Relaxed structures from a DFT study of these cases:
- the sublimation NbOCl3(s) → NbOCl3(g); chain structure, 4 formula units per primitive cell
- the sublimation 2 NbOCl3(s) → Nb2Cl6O2(g); chain structure, 4 formula units per primitive cell
- gaseous NbOCl3 in the saturated vapor over solid NbOCl3; chain structure, 4 formula units per primitive cell
- gaseous Nb2Cl6O2 in the saturated vapor over solid NbOCl3; chain structure, 4 formula units per primitive cell
- gaseous Nb2Cl6O2, the dimer of NbOCl3; 4 formula units per primitive cell

They can include metastable forms, forms that only their symmetry keeps from distorting, and reference structures, such as a clean host or a free molecule. Many lattices were held, and may come from another functional.

The crystal (NbOCl3), relaxed in rev-vdW-DF2 with the lattice free:
{"group": "P-42_1m", "cell": {"a": 10.893, "c": 3.897}, "sites": [["Cl", "4e", 0.1055, 0.6055, 0.7616], ["Cl", "8f", 0.1062, 0.1646, 0.7541], ["Nb", "4e", 0.1272, 0.3728, 0.7049], ["O", "4e", 0.1164, 0.3836, 0.2458]]}

A free molecule (3 Cl, 1 Nb and 1 O atoms), relaxed in rev-vdW-DF2:
5
pbc="F F F"
O -1.305 0.104 -1.201
Cl -0.373 -1.909 1.153
Cl -0.193 1.852 1.283
Cl 1.926 -0.051 -1.184
Nb -0.056 0.004 -0.051

A free molecule (6 Cl, 2 Nb and 2 O atoms), relaxed in rev-vdW-DF2:
10
pbc="F F F"
O -2.582 -0.472 -0.407
O -0.001 2.637 -0.321
Cl -1.29 -3.127 -1.652
Cl -1.909 -2.709 1.786
Cl 2.261 2.314 1.925
Cl 2.879 1.895 -1.512
Cl 0.615 -0.472 -1.408
Cl 0.073 -0.105 1.602
Nb -1.272 -1.484 -0.048
Nb 1.225 1.523 0.035

A free molecule (6 Cl, 2 Nb and 2 O atoms), relaxed in rev-vdW-DF2:
10
pbc="F F F"
O 0.286 0.732 -2.608
O -0.443 0.806 0.28
Cl -1.297 -2.051 -2.736
Cl -2.795 0.913 -1.672
Cl 0.525 1.969 3.02
Cl 2.929 0.546 1.073
Cl 0.825 -1.643 -0.254
Cl -0.002 -1.391 2.94
Nb -0.745 -0.134 -1.573
Nb 0.717 0.253 1.53
